Relaxed structures from a DFT study of an adlayer of dmap on Cu(111)

They can include metastable forms and reference structures, such as a clean host or a free molecule. Learned potentials proposed many of the starting structures, and made any amorphous part.

A slab (C15Cu100H36N3O3), relaxed in rev-vdW-DF2 with the first 50 atoms held:
157
Lattice="12.7551 0 0 -6.3776 11.0463 0 0 0 27.5" pbc="T T F"
Cu 1.275 0.736 6
Cu 3.826 0.736 6
Cu 6.378 0.736 6
Cu 8.929 0.736 6
Cu 11.48 0.736 6
Cu 0 2.946 6
Cu 2.551 2.946 6
Cu 5.102 2.946 6
Cu 7.653 2.946 6
Cu 10.204 2.946 6
Cu -1.276 5.155 6
Cu 1.275 5.155 6
Cu 3.826 5.155 6
Cu 6.378 5.155 6
Cu 8.929 5.155 6
Cu -2.551 7.364 6
Cu 0 7.364 6
Cu 2.551 7.364 6
Cu 5.102 7.364 6
Cu 7.653 7.364 6
Cu -3.827 9.573 6
Cu -1.276 9.573 6
Cu 1.275 9.573 6
Cu 3.826 9.573 6
Cu 6.378 9.573 6
Cu 0 0 8.083
Cu 2.551 0 8.083
Cu 5.102 0 8.083
Cu 7.653 0 8.083
Cu 10.204 0 8.083
Cu -1.276 2.209 8.083
Cu 1.276 2.209 8.083
Cu 3.826 2.209 8.083
Cu 6.378 2.209 8.083
Cu 8.929 2.209 8.083
Cu -2.551 4.418 8.083
Cu 0 4.418 8.083
Cu 2.551 4.418 8.083
Cu 5.102 4.418 8.083
Cu 7.653 4.418 8.083
Cu -3.827 6.628 8.083
Cu -1.276 6.628 8.083
Cu 1.275 6.628 8.083
Cu 3.826 6.628 8.083
Cu 6.378 6.628 8.083
Cu -5.102 8.837 8.083
Cu -2.551 8.837 8.083
Cu 0 8.837 8.083
Cu 2.551 8.837 8.083
Cu 5.102 8.837 8.083
Cu 2.537 1.465 10.136
Cu 10.219 1.463 10.141
Cu -1.264 3.674 10.146
Cu 1.256 3.682 10.143
Cu 8.913 3.688 10.149
Cu 2.538 5.895 10.111
Cu 5.109 5.892 10.14
Cu -3.833 8.1 10.111
Cu 3.812 8.103 10.117
Cu -2.525 10.301 10.143
Cu 2.53 10.298 10.136
Cu -0.001 1.477 10.169
Cu 5.118 1.498 10.195
Cu 7.644 1.483 10.17
Cu 3.85 3.673 10.159
Cu 6.367 3.686 10.194
Cu -2.575 5.879 10.15
Cu -0.013 5.928 10.166
Cu 7.646 5.879 10.151
Cu -1.26 8.108 10.188
Cu 1.248 8.101 10.19
Cu 6.366 8.136 10.168
Cu -5.122 10.314 10.179
Cu -0.005 10.317 10.162
Cu 5.117 10.316 10.187
Cu 7.652 7.399 12.149
Cu 1.345 0.72 12.216
Cu 3.813 0.737 12.158
Cu 8.953 0.738 12.17
Cu 11.42 0.711 12.245
Cu 6.377 0.755 12.245
Cu 7.664 2.874 12.228
Cu 2.548 2.974 12.151
Cu 10.207 2.951 12.161
Cu -1.297 5.144 12.179
Cu 1.274 5.167 12.169
Cu 3.777 5.187 12.163
Cu 6.277 5.241 12.205
Cu -2.583 7.363 12.162
Cu 2.546 7.353 12.191
Cu 5.058 7.383 12.17
Cu -3.806 9.56 12.164
Cu 1.325 9.555 12.208
Cu 3.815 9.553 12.174
Cu 0.007 3.009 12.271
Cu 8.966 5.201 12.264
Cu -1.317 9.566 12.263
Cu 5.055 2.96 12.392
Cu -0.042 7.334 12.392
Cu 6.375 9.549 12.401
O 0.037 1.345 13.622
O 7.505 4.406 13.565
O 0.139 10.144 13.722
N 5.054 3.122 14.739
N -0.222 7.409 14.732
H 4.939 1.012 14.826
H 3.367 1.853 14.765
H 4.701 5.213 14.824
H -0.579 5.33 14.754
H 1.139 5.797 14.842
H -2.278 6.986 14.819
H 6.1 7.53 14.777
H 1.741 8.109 14.789
H -1.883 8.718 14.848
N 6.434 9.613 14.774
H -4.306 10.276 14.839
H 6.919 2.222 14.925
H 3.248 4.195 14.855
H -4.532 8.516 14.872
H 4.625 8.523 14.877
H 2.556 10.37 14.859
C 0.069 1.109 15.019
C 7.306 4.319 14.967
H 4.758 10.843 14.995
C 0.476 9.839 15.064
C 4.383 1.889 15.188
C 4.282 4.278 15.221
C 0.127 6.055 15.187
C -1.572 7.731 15.216
C 5.666 8.439 15.22
C -4.935 9.47 15.243
C 6.416 3.125 15.307
H 9.135 3.232 15.333
H 6.829 5.259 15.311
C 0.775 8.35 15.27
H 1.128 1.107 15.35
H 11.042 2.262 15.412
H 9.31 5.001 15.402
C 5.8 10.813 15.356
H 7.918 0.654 15.453
H -0.199 3.192 15.507
C 1.709 10.619 15.519
C -0.665 2.227 15.748
C 8.65 4.162 15.669
H -0.384 10.124 15.707
H 4.319 1.855 16.297
H 4.277 4.314 16.332
H 0.088 5.99 16.296
H -1.611 7.716 16.327
H 5.683 8.353 16.328
H 6.346 3.043 16.416
H 0.885 8.182 16.366
H -4.887 9.482 16.354
H 5.778 10.705 16.465
H 1.977 10.37 16.559
H -0.643 2.084 16.84
H 8.536 4.133 16.764

A slab (C15Cu100H36N3O3), relaxed in rev-vdW-DF2 with the first 50 atoms held:
157
Lattice="12.7551 0 0 -6.3776 11.0463 0 0 0 27.5" pbc="T T F"
Cu 1.275 0.736 6
Cu 3.826 0.736 6
Cu 6.378 0.736 6
Cu 8.929 0.736 6
Cu 11.48 0.736 6
Cu 0 2.946 6
Cu 2.551 2.946 6
Cu 5.102 2.946 6
Cu 7.653 2.946 6
Cu 10.204 2.946 6
Cu -1.276 5.155 6
Cu 1.275 5.155 6
Cu 3.826 5.155 6
Cu 6.378 5.155 6
Cu 8.929 5.155 6
Cu -2.551 7.364 6
Cu 0 7.364 6
Cu 2.551 7.364 6
Cu 5.102 7.364 6
Cu 7.653 7.364 6
Cu -3.827 9.573 6
Cu -1.276 9.573 6
Cu 1.275 9.573 6
Cu 3.826 9.573 6
Cu 6.378 9.573 6
Cu 0 0 8.083
Cu 2.551 0 8.083
Cu 5.102 0 8.083
Cu 7.653 0 8.083
Cu 10.204 0 8.083
Cu -1.276 2.209 8.083
Cu 1.276 2.209 8.083
Cu 3.826 2.209 8.083
Cu 6.378 2.209 8.083
Cu 8.929 2.209 8.083
Cu -2.551 4.418 8.083
Cu 0 4.418 8.083
Cu 2.551 4.418 8.083
Cu 5.102 4.418 8.083
Cu 7.653 4.418 8.083
Cu -3.827 6.628 8.083
Cu -1.276 6.628 8.083
Cu 1.275 6.628 8.083
Cu 3.826 6.628 8.083
Cu 6.378 6.628 8.083
Cu -5.102 8.837 8.083
Cu -2.551 8.837 8.083
Cu 0 8.837 8.083
Cu 2.551 8.837 8.083
Cu 5.102 8.837 8.083
Cu 2.537 1.465 10.135
Cu 10.219 1.462 10.142
Cu -1.264 3.674 10.146
Cu 1.257 3.683 10.143
Cu 8.914 3.688 10.148
Cu -2.575 5.879 10.15
Cu 2.539 5.895 10.112
Cu 5.109 5.892 10.142
Cu -3.834 8.1 10.111
Cu 3.812 8.102 10.118
Cu -2.526 10.3 10.143
Cu 2.529 10.297 10.136
Cu -0.002 1.477 10.169
Cu 5.118 1.498 10.194
Cu 7.644 1.482 10.168
Cu 3.85 3.674 10.159
Cu 6.367 3.687 10.194
Cu -0.013 5.928 10.166
Cu 7.646 5.879 10.152
Cu -1.26 8.108 10.187
Cu 1.247 8.101 10.191
Cu 6.366 8.136 10.168
Cu -5.123 10.313 10.179
Cu -0.006 10.316 10.162
Cu 5.116 10.316 10.188
Cu 1.344 0.719 12.212
Cu 3.814 0.737 12.157
Cu 8.953 0.736 12.17
Cu 11.42 0.711 12.249
Cu 6.378 0.754 12.242
Cu 7.666 2.874 12.223
Cu 10.209 2.95 12.16
Cu 2.549 2.974 12.151
Cu -1.298 5.144 12.178
Cu 1.274 5.168 12.172
Cu 3.777 5.187 12.165
Cu 6.278 5.24 12.209
Cu -2.585 7.363 12.161
Cu 2.544 7.353 12.193
Cu 5.058 7.382 12.171
Cu 7.65 7.399 12.151
Cu -3.808 9.561 12.165
Cu 1.322 9.554 12.21
Cu 3.813 9.552 12.173
Cu 0.009 3.01 12.27
Cu 8.966 5.2 12.263
Cu -1.318 9.567 12.264
Cu 5.056 2.96 12.39
Cu -0.045 7.334 12.391
Cu 6.37 9.549 12.401
O 0.046 1.348 13.62
O 7.511 4.397 13.566
O 0.14 10.141 13.728
N 5.063 3.116 14.737
N -0.249 7.41 14.732
H 4.92 1.007 14.818
H 3.359 1.872 14.763
H 4.745 5.211 14.831
H -0.637 5.338 14.754
H 1.088 5.778 14.85
H -2.312 7.018 14.817
H 6.004 7.543 14.787
H 1.723 8.083 14.792
H -1.891 8.744 14.844
N 6.406 9.615 14.783
H -4.311 10.205 14.845
H 6.918 2.191 14.903
H 3.276 4.217 14.865
H -4.6 8.455 14.877
H 4.562 8.584 14.882
H 2.567 10.338 14.853
C 0.123 1.107 15.015
C 7.331 4.284 14.968
H 4.77 10.897 15.025
C 0.482 9.831 15.068
C 4.376 1.891 15.183
C 4.312 4.281 15.227
C 0.077 6.052 15.19
C -1.595 7.753 15.213
C 5.6 8.467 15.228
C -4.968 9.422 15.249
H 1.194 1.06 15.304
C 6.428 3.095 15.298
H 9.154 3.168 15.275
H 6.873 5.224 15.339
C 0.76 8.337 15.273
H 9.348 4.933 15.397
C 5.817 10.835 15.37
H 7.948 0.632 15.46
H 11.164 2.336 15.494
H -0.033 3.198 15.509
C 1.726 10.594 15.519
C 8.683 4.092 15.647
H -0.371 10.128 15.716
C -0.53 2.255 15.776
H 4.315 1.855 16.293
H 4.313 4.314 16.338
H 0.032 5.988 16.299
H -1.637 7.74 16.324
H 5.612 8.38 16.336
H 6.363 3.002 16.406
H 0.868 8.167 16.369
H -4.917 9.432 16.36
H 5.808 10.731 16.479
H 1.997 10.337 16.556
H 8.584 4.03 16.742
H -0.457 2.112 16.866

A slab (C15Cu100H36N3O3), relaxed in rev-vdW-DF2 with the first 50 atoms held:
157
Lattice="12.7551 0 0 -6.3776 11.0463 0 0 0 27.5" pbc="T T F"
Cu 1.275 0.736 6
Cu 3.826 0.736 6
Cu 6.378 0.736 6
Cu 8.929 0.736 6
Cu 11.48 0.736 6
Cu 0 2.946 6
Cu 2.551 2.946 6
Cu 5.102 2.946 6
Cu 7.653 2.946 6
Cu 10.204 2.946 6
Cu -1.276 5.155 6
Cu 1.275 5.155 6
Cu 3.826 5.155 6
Cu 6.378 5.155 6
Cu 8.929 5.155 6
Cu -2.551 7.364 6
Cu 0 7.364 6
Cu 2.551 7.364 6
Cu 5.102 7.364 6
Cu 7.653 7.364 6
Cu -3.827 9.573 6
Cu -1.276 9.573 6
Cu 1.275 9.573 6
Cu 3.826 9.573 6
Cu 6.378 9.573 6
Cu 0 0 8.083
Cu 2.551 0 8.083
Cu 5.102 0 8.083
Cu 7.653 0 8.083
Cu 10.204 0 8.083
Cu -1.276 2.209 8.083
Cu 1.276 2.209 8.083
Cu 3.826 2.209 8.083
Cu 6.378 2.209 8.083
Cu 8.929 2.209 8.083
Cu -2.551 4.418 8.083
Cu 0 4.418 8.083
Cu 2.551 4.418 8.083
Cu 5.102 4.418 8.083
Cu 7.653 4.418 8.083
Cu -3.827 6.628 8.083
Cu -1.276 6.628 8.083
Cu 1.275 6.628 8.083
Cu 3.826 6.628 8.083
Cu 6.378 6.628 8.083
Cu -5.102 8.837 8.083
Cu -2.551 8.837 8.083
Cu 0 8.837 8.083
Cu 2.551 8.837 8.083
Cu 5.102 8.837 8.083
Cu 2.538 1.465 10.135
Cu 10.219 1.462 10.142
Cu -1.263 3.674 10.146
Cu 1.257 3.682 10.143
Cu 8.915 3.688 10.147
Cu -2.575 5.879 10.15
Cu 2.539 5.895 10.111
Cu 5.11 5.892 10.142
Cu -3.833 8.1 10.111
Cu 3.812 8.102 10.118
Cu -2.525 10.301 10.144
Cu 2.53 10.297 10.136
Cu -0.002 1.478 10.169
Cu 5.119 1.498 10.195
Cu 7.644 1.481 10.168
Cu 3.851 3.674 10.159
Cu 6.368 3.687 10.193
Cu -0.012 5.929 10.166
Cu 7.646 5.879 10.152
Cu -1.26 8.108 10.188
Cu 1.248 8.101 10.191
Cu 6.366 8.137 10.168
Cu -5.122 10.314 10.178
Cu -0.006 10.317 10.162
Cu 5.117 10.316 10.189
Cu 1.343 0.72 12.211
Cu 3.814 0.738 12.159
Cu 8.954 0.735 12.17
Cu 6.377 0.753 12.245
Cu 7.667 2.872 12.22
Cu 10.21 2.949 12.159
Cu 2.55 2.974 12.151
Cu -1.296 5.144 12.178
Cu 1.275 5.168 12.17
Cu 3.778 5.187 12.164
Cu 6.28 5.241 12.211
Cu -2.584 7.364 12.161
Cu 2.545 7.352 12.192
Cu 5.059 7.382 12.171
Cu 7.651 7.399 12.151
Cu -3.808 9.562 12.166
Cu 1.324 9.554 12.21
Cu 3.814 9.553 12.173
Cu 11.422 0.71 12.252
Cu 0.01 3.01 12.272
Cu 8.968 5.2 12.261
Cu -1.318 9.566 12.265
Cu 5.058 2.962 12.391
Cu -0.043 7.333 12.392
Cu 6.372 9.55 12.403
O 0.05 1.352 13.623
O 7.518 4.395 13.562
O 0.139 10.139 13.725
N 5.074 3.131 14.74
N -0.239 7.403 14.733
H 4.904 1.024 14.827
H 3.355 1.908 14.771
H 4.783 5.23 14.83
H -0.605 5.325 14.755
H 1.115 5.785 14.844
H -2.297 6.988 14.819
H 5.979 7.547 14.784
H 1.728 8.092 14.794
H -1.895 8.719 14.847
N 6.406 9.614 14.787
H 6.917 2.184 14.897
H 3.302 4.256 14.866
H -4.614 8.432 14.878
H 4.549 8.605 14.882
H -4.303 10.179 14.853
H 2.554 10.355 14.862
C 0.146 1.105 15.017
C 7.356 4.271 14.965
H 4.782 10.911 15.038
C 0.472 9.83 15.067
C 4.372 1.916 15.191
H 9.164 3.123 15.231
C 4.339 4.307 15.228
C 0.103 6.047 15.188
C -1.588 7.731 15.216
C 5.585 8.475 15.228
H 1.22 1.044 15.288
C 6.44 3.094 15.296
C 0.762 8.339 15.274
C -4.971 9.402 15.254
H 9.39 4.882 15.375
H 6.919 5.215 15.351
C 5.83 10.84 15.377
H 7.923 0.638 15.471
H 11.211 2.356 15.53
H 0.027 3.196 15.521
C 1.709 10.601 15.526
C 8.714 4.05 15.623
H -0.387 10.12 15.71
C -0.479 2.258 15.792
H 4.312 1.883 16.3
H 4.34 4.342 16.339
H 0.063 5.982 16.297
H -1.628 7.717 16.326
H 5.595 8.384 16.336
H 6.379 2.999 16.404
H 0.87 8.171 16.37
H -4.922 9.406 16.365
H 5.827 10.736 16.486
H 1.979 10.342 16.563
H 8.629 3.974 16.718
H -0.39 2.11 16.88

A slab (C15Cu100H36N3O3), relaxed in rev-vdW-DF2 with the first 50 atoms held:
157
Lattice="12.7551 0 0 -6.3776 11.0463 0 0 0 27.5" pbc="T T F"
Cu 1.275 0.736 6
Cu 3.826 0.736 6
Cu 6.378 0.736 6
Cu 8.929 0.736 6
Cu 11.48 0.736 6
Cu 0 2.946 6
Cu 2.551 2.946 6
Cu 5.102 2.946 6
Cu 7.653 2.946 6
Cu 10.204 2.946 6
Cu -1.276 5.155 6
Cu 1.275 5.155 6
Cu 3.826 5.155 6
Cu 6.378 5.155 6
Cu 8.929 5.155 6
Cu -2.551 7.364 6
Cu 0 7.364 6
Cu 2.551 7.364 6
Cu 5.102 7.364 6
Cu 7.653 7.364 6
Cu -3.827 9.573 6
Cu -1.276 9.573 6
Cu 1.275 9.573 6
Cu 3.826 9.573 6
Cu 6.378 9.573 6
Cu 0 0 8.083
Cu 2.551 0 8.083
Cu 5.102 0 8.083
Cu 7.653 0 8.083
Cu 10.204 0 8.083
Cu -1.276 2.209 8.083
Cu 1.276 2.209 8.083
Cu 3.826 2.209 8.083
Cu 6.378 2.209 8.083
Cu 8.929 2.209 8.083
Cu -2.551 4.418 8.083
Cu 0 4.418 8.083
Cu 2.551 4.418 8.083
Cu 5.102 4.418 8.083
Cu 7.653 4.418 8.083
Cu -3.827 6.628 8.083
Cu -1.276 6.628 8.083
Cu 1.275 6.628 8.083
Cu 3.826 6.628 8.083
Cu 6.378 6.628 8.083
Cu -5.102 8.837 8.083
Cu -2.551 8.837 8.083
Cu 0 8.837 8.083
Cu 2.551 8.837 8.083
Cu 5.102 8.837 8.083
Cu 0.002 1.466 10.113
Cu 5.115 1.468 10.147
Cu 6.391 3.678 10.142
Cu -2.577 5.907 10.146
Cu 0.005 5.886 10.136
Cu 5.078 5.887 10.15
Cu 7.659 5.903 10.148
Cu -1.302 8.097 10.144
Cu 6.386 8.091 10.143
Cu -0.005 10.325 10.14
Cu 2.549 10.331 10.146
Cu 5.102 10.303 10.109
Cu 2.548 1.501 10.159
Cu 7.653 1.473 10.162
Cu 10.187 1.489 10.178
Cu -1.306 3.666 10.155
Cu 1.283 3.695 10.15
Cu 3.806 3.696 10.157
Cu 8.936 3.686 10.221
Cu 2.544 5.907 10.197
Cu -3.83 8.114 10.204
Cu 1.288 8.092 10.154
Cu 3.794 8.091 10.16
Cu -5.081 10.296 10.174
Cu -2.581 10.3 10.168
Cu -0.015 2.911 12.142
Cu -1.287 5.153 12.139
Cu 1.261 0.737 12.187
Cu 8.971 0.675 12.228
Cu 11.508 0.708 12.153
Cu 3.823 0.752 12.179
Cu 5.083 2.944 12.16
Cu 7.609 3.002 12.226
Cu 8.917 5.12 12.241
Cu 1.169 5.198 12.206
Cu 3.887 5.205 12.24
Cu 6.346 5.158 12.168
Cu -2.489 7.412 12.25
Cu -0.023 7.389 12.167
Cu 5.084 7.393 12.178
Cu 7.562 7.414 12.215
Cu -1.267 9.588 12.18
Cu 1.26 9.564 12.162
Cu 3.837 9.58 12.169
Cu 6.35 9.588 12.177
Cu 6.333 0.708 12.263
Cu 2.526 2.882 12.277
Cu 10.242 2.923 12.384
Cu 2.536 7.404 12.392
Cu -3.829 9.61 12.398
O 7.796 1.558 13.632
O 2.494 4.546 13.579
O 8.873 6.719 13.608
H 3.269 0.496 14.743
N 10.293 2.723 14.733
H 10.363 0.603 14.812
H -0.818 1.42 14.827
H -0.606 3.719 14.753
H -2.027 4.79 14.778
H 0.446 6.657 14.832
N 2.467 7.309 14.777
H 2.8 9.391 14.808
N -3.785 9.54 14.794
H -1.817 10.318 14.828
H 8.533 3.835 14.888
H 6.613 7.296 14.862
H 0.681 8.413 14.894
H 4.277 8.395 14.882
H 6.863 9.283 14.895
H -5.325 10.958 14.945
C 7.946 1.773 15.022
C 2.431 4.769 14.98
H 4.14 6.066 14.983
C -3.993 6.948 15.003
H -2.26 8.168 15.095
C 10.907 1.473 15.206
H 6.23 3.065 15.181
C -1.618 3.846 15.166
C 1.081 7.452 15.249
C 3.238 8.475 15.235
C -2.82 10.581 15.195
C 8.945 2.898 15.305
H 1.365 4.798 15.28
H 7.065 5.659 15.348
C 3.095 6.096 15.342
C -5.11 9.938 15.295
H 5.868 1.34 15.43
H 4.162 3.549 15.42
C -3.318 8.271 15.391
H 8.309 0.83 15.484
H 2.612 2.674 15.451
H -3.366 6.195 15.53
C 7.326 6.722 15.473
C 6.6 2.134 15.639
C 3.106 3.62 15.718
H 10.921 1.432 16.317
H -1.558 3.896 16.276
H 3.229 8.546 16.344
H -2.793 10.69 16.301
H 9.028 3.016 16.41
H 1.034 7.422 16.36
H -5.138 9.919 16.406
H 3.113 6.186 16.453
H 7.201 6.992 16.534
H -3.35 8.359 16.502
H 6.674 2.273 16.729
H 3.048 3.753 16.811

A slab (C20Cu100H48N4O4), relaxed in rev-vdW-DF2 with the first 50 atoms held:
176
Lattice="12.7551 0 0 -6.3776 11.0463 0 0 0 27.5" pbc="T T F"
Cu 1.275 0.736 6
Cu 3.826 0.736 6
Cu 6.378 0.736 6
Cu 8.929 0.736 6
Cu 11.48 0.736 6
Cu 0 2.946 6
Cu 2.551 2.946 6
Cu 5.102 2.946 6
Cu 7.653 2.946 6
Cu 10.204 2.946 6
Cu -1.276 5.155 6
Cu 1.275 5.155 6
Cu 3.826 5.155 6
Cu 6.378 5.155 6
Cu 8.929 5.155 6
Cu -2.551 7.364 6
Cu 0 7.364 6
Cu 2.551 7.364 6
Cu 5.102 7.364 6
Cu 7.653 7.364 6
Cu -3.827 9.573 6
Cu -1.276 9.573 6
Cu 1.275 9.573 6
Cu 3.826 9.573 6
Cu 6.378 9.573 6
Cu 0 0 8.083
Cu 2.551 0 8.083
Cu 5.102 0 8.083
Cu 7.653 0 8.083
Cu 10.204 0 8.083
Cu -1.276 2.209 8.083
Cu 1.276 2.209 8.083
Cu 3.826 2.209 8.083
Cu 6.378 2.209 8.083
Cu 8.929 2.209 8.083
Cu -2.551 4.418 8.083
Cu 0 4.418 8.083
Cu 2.551 4.418 8.083
Cu 5.102 4.418 8.083
Cu 7.653 4.418 8.083
Cu -3.827 6.628 8.083
Cu -1.276 6.628 8.083
Cu 1.275 6.628 8.083
Cu 3.826 6.628 8.083
Cu 6.378 6.628 8.083
Cu -5.102 8.837 8.083
Cu -2.551 8.837 8.083
Cu 0 8.837 8.083
Cu 2.551 8.837 8.083
Cu 5.102 8.837 8.083
Cu 5.117 1.458 10.142
Cu -1.266 3.675 10.147
Cu 3.809 3.682 10.136
Cu 6.382 3.691 10.149
Cu -2.567 5.88 10.147
Cu 2.536 5.879 10.145
Cu 7.649 5.89 10.145
Cu -3.83 8.1 10.114
Cu 3.816 8.094 10.11
Cu 2.523 10.326 10.15
Cu 0.002 1.481 10.153
Cu 2.53 1.482 10.169
Cu 7.646 1.482 10.193
Cu 10.185 1.459 10.166
Cu 1.271 3.684 10.199
Cu 8.909 3.692 10.154
Cu 0.015 5.883 10.151
Cu 5.1 5.874 10.164
Cu -1.274 8.121 10.157
Cu 1.27 8.12 10.158
Cu 6.375 8.135 10.155
Cu -5.125 10.319 10.178
Cu -2.53 10.291 10.155
Cu -0.011 10.304 10.198
Cu 5.117 10.312 10.165
Cu 5.095 2.922 12.14
Cu 3.82 9.549 12.127
Cu 1.323 0.692 12.248
Cu 3.818 0.717 12.16
Cu 11.432 0.713 12.178
Cu 6.306 0.755 12.245
Cu 2.577 2.884 12.24
Cu 7.635 2.92 12.244
Cu -0.041 2.991 12.248
Cu 10.188 2.973 12.156
Cu -1.289 5.174 12.2
Cu 3.868 5.209 12.204
Cu 6.335 5.212 12.219
Cu -2.563 7.372 12.151
Cu -0.017 7.35 12.181
Cu 2.551 7.379 12.173
Cu 5.089 7.384 12.151
Cu 7.657 7.407 12.156
Cu 1.276 9.487 12.241
Cu -3.833 9.553 12.161
Cu 8.961 0.768 12.277
Cu 1.205 5.204 12.284
Cu 8.984 5.221 12.255
Cu -1.298 9.541 12.377
Cu 6.363 9.546 12.411
O -0.035 1.384 13.62
O 2.621 4.423 13.59
O 7.631 4.474 13.612
O 1.187 10.958 13.646
H -2.908 8.239 14.601
H 4.335 8.484 14.633
H 4.415 10.853 14.572
N -1.268 9.559 14.683
N 6.1 9.651 14.748
H -3.027 10.691 14.655
H 4.814 0.606 14.832
H -1.329 7.452 14.829
H 5.845 7.554 14.813
H 10.537 2.259 14.9
H 0.621 8.688 14.916
C -0.357 1.154 14.983
C 2.899 4.449 14.994
C 7.429 4.683 15.013
H 8.686 6.417 14.994
C 0.897 10.813 15.034
H 2.883 2.296 15.12
H 6.377 2.841 15.134
H 3.999 4.544 15.112
H 2.628 6.597 15.129
C -1.94 8.323 15.112
C 5.317 8.467 15.13
H -4.851 8.667 15.146
C -2.046 10.716 15.142
H 6.49 5.26 15.153
H -4.759 10.446 15.166
C 5.343 10.845 15.165
H 1.14 5.623 15.271
C 0.069 9.567 15.296
H 6.71 0.659 15.355
H -0.811 3.242 15.352
C -5.371 9.585 15.444
C -1.284 2.257 15.489
H 8.116 2.688 15.467
H 1.331 3.091 15.513
H 9.532 4.933 15.491
H 0.58 1.179 15.573
C 2.421 3.158 15.63
C 8.584 5.491 15.579
C 2.197 5.673 15.594
H 2.737 9.838 15.62
H 9.156 0.578 15.703
C 7.22 3.314 15.669
C 2.158 10.737 15.874
H -2.098 8.321 16.213
H 5.171 8.438 16.23
H -2.168 10.708 16.247
H 5.071 10.74 16.24
H -0.045 9.453 16.397
H -5.512 9.58 16.547
H 11.226 2.126 16.555
H 8.405 5.756 16.633
H 2.65 3.129 16.706
H 4.943 2.691 16.855
H 1.904 10.698 16.947
N 6.91 3.395 17.099
N 2.227 5.714 17.051
H 4.269 5.18 17.22
H 0.283 6.499 17.187
H 3.965 6.941 17.312
H 1.572 7.743 17.297
H 6.076 1.447 17.476
C 5.813 2.531 17.507
C 3.562 5.938 17.586
C 1.294 6.699 17.574
H 8.899 3.832 17.654
H 8.434 2.125 17.909
C 8.071 3.178 17.951
H 5.516 2.77 18.54
H 3.533 5.874 18.684
H 1.267 6.637 18.672
H 7.812 3.405 18.996
